Relaxed point defects in Sr3P2O (R-3c)

Each is one defect in a periodic cell, named by the atoms that it adds and removes. Nearby atoms may have rearranged, and its site needn't be the most stable one. Unless it was free, the lattice is the bulk crystal's, which may come from another functional.

One O vacancy (O7P16Sr24), relaxed in r2SCAN:
47
Lattice="-7.2245 -4.1711 6.3316 0 8.3421 6.3316 -7.2245 4.1711 -6.3316" pbc="T T T"
O -10.836 2.085 -3.164
P -7.22 4.169 -2.762
Sr -8.599 1.71 -1.575
Sr -4.401 4.206 -1.583
Sr -8.662 6.598 -1.592
P -7.221 4.175 -0.502
O -7.226 -0.001 0
O -3.613 6.254 0
P -10.815 2.109 0.481
P -3.644 2.091 0.484
P -7.216 8.302 0.481
Sr -2.228 4.559 1.539
Sr -10.054 8.307 1.537
Sr -9.404 -0.351 1.55
Sr -6.476 2.108 1.577
Sr -9.381 4.559 1.583
Sr -5.818 5.842 1.595
Sr -2.343 -0.418 1.692
Sr -13.641 2.23 1.683
Sr -5.698 10.698 1.679
P -10.803 2.107 2.69
P -3.647 2.115 2.691
P -7.228 8.303 2.69
O -14.446 4.171 3.165
O -7.223 4.17 3.166
O -3.612 10.425 3.165
P -7.219 0.04 3.641
P -10.801 6.23 3.64
P -3.645 6.238 3.641
Sr -0.81 6.109 4.646
Sr -12.108 8.76 4.641
Sr -8.751 -2.352 4.655
Sr -8.632 2.503 4.741
Sr -7.969 6.232 4.749
Sr -4.393 0.036 4.789
Sr -12.217 3.788 4.794
Sr -5.064 3.786 4.75
Sr -5.047 8.695 4.786
P -7.231 0.041 5.85
P -3.633 6.234 5.849
P -10.802 6.255 5.848
O -3.612 2.084 6.332
P -7.226 4.172 6.834
Sr -5.79 1.747 7.923
Sr -10.045 4.132 7.909
Sr -5.844 6.636 7.905
P -7.229 4.177 9.095

One O vacancy (O7P16Sr24, charge +2), relaxed in r2SCAN:
47
Lattice="-7.2245 -4.1711 6.3316 0 8.3421 6.3316 -7.2245 4.1711 -6.3316" pbc="T T T"
O -3.614 2.088 -3.167
P -7.226 4.167 -2.791
Sr -8.592 1.678 -1.547
Sr -4.39 4.235 -1.549
Sr -8.695 6.61 -1.548
P -7.229 4.178 -0.557
O -7.225 0.002 -0.001
O -3.613 6.258 -0.001
P -3.581 2.035 0.492
P -10.902 2.074 0.497
P -7.198 8.405 0.492
Sr -9.389 -0.329 1.518
Sr -2.255 4.549 1.509
Sr -10.034 8.301 1.513
Sr -6.451 2.116 1.6
Sr -9.402 4.53 1.593
Sr -5.836 5.876 1.6
Sr -2.426 -0.471 1.786
Sr -13.644 2.339 1.785
Sr -5.602 10.657 1.776
P -10.804 2.097 2.702
P -3.636 2.111 2.698
P -7.234 8.318 2.697
O -3.611 -2.083 3.163
O -7.224 4.173 3.165
P -7.214 0.029 3.633
P -10.813 6.234 3.631
P -3.645 6.249 3.63
Sr -0.806 6.005 4.545
Sr -12.023 8.819 4.545
Sr -8.849 -2.314 4.552
Sr -8.613 2.472 4.728
Sr -5.047 3.813 4.735
Sr -8 6.231 4.729
Sr -4.413 0.046 4.815
Sr -12.197 3.797 4.826
Sr -5.061 8.673 4.81
P -7.253 -0.059 5.838
P -10.868 6.312 5.836
P -3.545 6.274 5.835
O -3.612 2.087 6.331
P -7.219 4.167 6.885
Sr -5.753 1.738 7.879
Sr -10.062 4.112 7.877
Sr -5.857 6.667 7.874
P -7.223 4.178 9.119
O -7.225 0.002 9.495

One O vacancy (O7P16Sr24, charge -2), loosely relaxed in r2SCAN:
47
Lattice="-7.2245 -4.1711 6.3316 0 8.3421 6.3316 -7.2245 4.1711 -6.3316" pbc="T T T"
P -7.235 4.171 -3.6
O -10.833 2.091 -3.161
O -3.613 2.083 -3.164
Sr -8.535 1.959 -1.759
Sr -4.653 4.145 -1.755
Sr -8.498 6.416 -1.747
P -7.224 4.173 -0.344
P -10.747 2.128 0.478
P -3.689 2.144 0.471
P -7.231 8.236 0.474
Sr -10.062 8.203 1.442
Sr -9.314 -0.302 1.468
Sr -2.307 4.613 1.458
Sr -2.574 -0.404 1.609
Sr -6.496 2.119 1.573
Sr -13.518 2.421 1.611
Sr -9.33 4.555 1.61
Sr -5.826 5.806 1.608
Sr -5.597 10.498 1.612
P -10.74 2.097 2.689
P -3.673 2.174 2.682
P -7.269 8.248 2.683
O -14.446 4.171 3.167
O -7.224 4.17 3.164
P -7.183 0.095 3.648
P -10.774 6.171 3.649
P -3.706 6.247 3.645
Sr -8.851 -2.156 4.724
Sr -8.618 2.542 4.734
Sr -5.122 3.791 4.723
Sr -0.93 5.922 4.718
Sr -11.88 8.748 4.715
Sr -7.946 6.213 4.751
Sr -4.39 0.137 4.885
Sr -12.136 3.737 4.879
Sr -5.137 8.648 4.861
P -7.218 0.104 5.857
P -10.756 6.205 5.86
P -3.698 6.214 5.855
O -10.833 2.092 6.337
O -3.61 2.085 6.33
O -7.22 8.334 6.34
P -7.223 4.173 6.678
Sr -5.953 1.928 8.077
Sr -9.804 4.183 8.073
Sr -5.907 6.393 8.081
P -7.219 4.176 9.928

One O vacancy (O7P16Sr24, charge +1, atomic moments summing to 0.2 μB), relaxed in r2SCAN:
47
Lattice="-7.2245 -4.1711 6.3316 0 8.3421 6.3316 -7.2245 4.1711 -6.3316" pbc="T T T"
O -3.612 2.085 -3.166
P -7.223 4.17 -2.752
Sr -8.6 1.693 -1.565
Sr -4.392 4.217 -1.567
Sr -8.67 6.608 -1.567
P -7.225 4.172 -0.521
O -7.225 0 0
O -3.613 6.256 0.001
P -10.855 2.096 0.487
P -3.619 2.06 0.486
P -7.201 8.348 0.485
Sr -9.39 -0.337 1.543
Sr -2.242 4.556 1.52
Sr -10.044 8.297 1.526
Sr -6.463 2.106 1.586
Sr -9.391 4.545 1.588
Sr -5.832 5.858 1.601
Sr -2.366 -0.45 1.735
Sr -13.653 2.275 1.73
Sr -5.66 10.691 1.73
P -10.811 2.103 2.695
P -3.637 2.105 2.695
P -7.229 8.314 2.693
O -3.612 -2.085 3.166
O -7.224 4.17 3.166
P -7.218 0.03 3.637
P -10.811 6.238 3.637
P -3.637 6.241 3.635
Sr -8.789 -2.346 4.603
Sr -0.795 6.068 4.602
Sr -12.082 8.793 4.595
Sr -8.619 2.486 4.733
Sr -5.057 3.799 4.745
Sr -7.984 6.237 4.742
Sr -4.405 0.044 4.806
Sr -12.203 3.788 4.81
Sr -5.059 8.682 4.79
P -7.246 -0.005 5.845
P -3.592 6.247 5.843
P -10.829 6.285 5.846
O -3.611 2.086 6.331
P -7.223 4.171 6.853
Sr -5.778 1.735 7.898
Sr -10.055 4.125 7.895
Sr -5.846 6.649 7.895
P -7.226 4.174 9.084
O -7.223 0.001 9.497
